Relaxed structures: CaCl2

In CaCl2, every Cl atom was replaced by Br or I. Each began in the structure of CaCl2, and the atoms and the lattice relaxed within its symmetry.

CaCl2 (R-3m), relaxed in r2SCAN+D3(BJ) (VASP) (doubtful: two programs disagree under rev-vdW-DF2):
{"group": "R-3m", "cell": {"a": 4.114, "c": 16.706}, "sites": [["Ca", "3a", 0, 0, 0], ["Cl", "6c", 0, 0, 0.2509]]}

CaCl2 (R-3m), relaxed in rev-vdW-DF2 (VASP) (doubtful: two programs disagree under rev-vdW-DF2):
{"group": "R-3m", "cell": {"a": 4.105, "c": 16.808}, "sites": [["Ca", "3a", 0, 0, 0], ["Cl", "6c", 0, 0, 0.2508]]}

CaCl2 (R-3m), relaxed in LDA (GPAW):
{"group": "R-3m", "cell": {"a": 4.045, "c": 15.956}, "sites": [["Ca", "3a", 0, 0, 0], ["Cl", "6c", 0, 0, 0.249]]}

CaCl2 (R-3m), relaxed in r2SCAN+D4 (VASP):
{"group": "R-3m", "cell": {"a": 4.112, "c": 16.915}, "sites": [["Ca", "3a", 0, 0, 0], ["Cl", "6c", 0, 0, 0.2516]]}

CaCl2 (R-3m), relaxed in PBEsol+D3(BJ) (SIESTA):
{"group": "R-3m", "cell": {"a": 4.075, "c": 15.89}, "sites": [["Ca", "3a", 0, 0, 0], ["Cl", "6c", 0, 0, 0.2479]]}

CaBr2 (R-3m), relaxed in r2SCAN+D3(BJ) (VASP):
{"group": "R-3m", "cell": {"a": 4.243, "c": 18.678}, "sites": [["Br", "6c", 0, 0, 0.2503], ["Ca", "3a", 0, 0, 0]]}

CaBr2 (R-3m), relaxed in LDA (GPAW):
{"group": "R-3m", "cell": {"a": 4.148, "c": 18.082}, "sites": [["Br", "6c", 0, 0, 0.2485], ["Ca", "3a", 0, 0, 0]]}

CaBr2 (R-3m), relaxed in r2SCAN+D4 (VASP):
{"group": "R-3m", "cell": {"a": 4.246, "c": 18.883}, "sites": [["Br", "6c", 0, 0, 0.2511], ["Ca", "3a", 0, 0, 0]]}

CaBr2 (R-3m), relaxed in PBEsol+D3(BJ) (SIESTA):
{"group": "R-3m", "cell": {"a": 4.157, "c": 17.943}, "sites": [["Br", "6c", 0, 0, 0.2466], ["Ca", "3a", 0, 0, 0]]}

CaI2 (R-3m), relaxed in r2SCAN+D3(BJ) (VASP):
{"group": "R-3m", "cell": {"a": 4.485, "c": 21.091}, "sites": [["Ca", "3a", 0, 0, 0], ["I", "6c", 0, 0, 0.2495]]}

CaI2 (R-3m), relaxed in rev-vdW-DF2 (VASP):
{"group": "R-3m", "cell": {"a": 4.463, "c": 20.991}, "sites": [["Ca", "3a", 0, 0, 0], ["I", "6c", 0, 0, 0.2486]]}

CaI2 (R-3m), relaxed in LDA (GPAW):
{"group": "R-3m", "cell": {"a": 4.363, "c": 20.412}, "sites": [["Ca", "3a", 0, 0, 0], ["I", "6c", 0, 0, 0.2474]]}

CaI2 (R-3m), relaxed in r2SCAN+D4 (VASP):
{"group": "R-3m", "cell": {"a": 4.498, "c": 21.246}, "sites": [["Ca", "3a", 0, 0, 0], ["I", "6c", 0, 0, 0.2502]]}

CaI2 (R-3m), relaxed in PBEsol+D3(BJ) (SIESTA):
{"group": "R-3m", "cell": {"a": 4.349, "c": 20.233}, "sites": [["Ca", "3a", 0, 0, 0], ["I", "6c", 0, 0, 0.2451]]}

CaBr2 (R-3m), held on the lattice of CaCl2, relaxed in r2SCAN+D3(BJ) (VASP) (doubtful: two programs disagree under rev-vdW-DF2):
{"group": "R-3m", "cell": {"a": 4.115, "c": 16.702}, "sites": [["Br", "6c", 0, 0, 0.2429], ["Ca", "3a", 0, 0, 0]]}

CaBr2 (R-3m), held on the lattice of CaCl2, relaxed in rev-vdW-DF2 (VASP) (doubtful: two programs disagree under rev-vdW-DF2):
{"group": "R-3m", "cell": {"a": 4.105, "c": 16.808}, "sites": [["Br", "6c", 0, 0, 0.2426], ["Ca", "3a", 0, 0, 0]]}

CaBr2 (R-3m), held on the lattice of CaCl2, relaxed in LDA (GPAW):
{"group": "R-3m", "cell": {"a": 4.045, "c": 15.957}, "sites": [["Br", "6c", 0, 0, 0.2413], ["Ca", "3a", 0, 0, 0]]}

CaBr2 (R-3m), held on the lattice of CaCl2, relaxed in r2SCAN+D4 (VASP):
{"group": "R-3m", "cell": {"a": 4.112, "c": 16.911}, "sites": [["Br", "6c", 0, 0, 0.2434], ["Ca", "3a", 0, 0, 0]]}

CaBr2 (R-3m), held on the lattice of CaCl2, relaxed in PBEsol+D3(BJ) (SIESTA):
{"group": "R-3m", "cell": {"a": 4.075, "c": 15.894}, "sites": [["Br", "6c", 0, 0, 0.2409], ["Ca", "3a", 0, 0, 0]]}
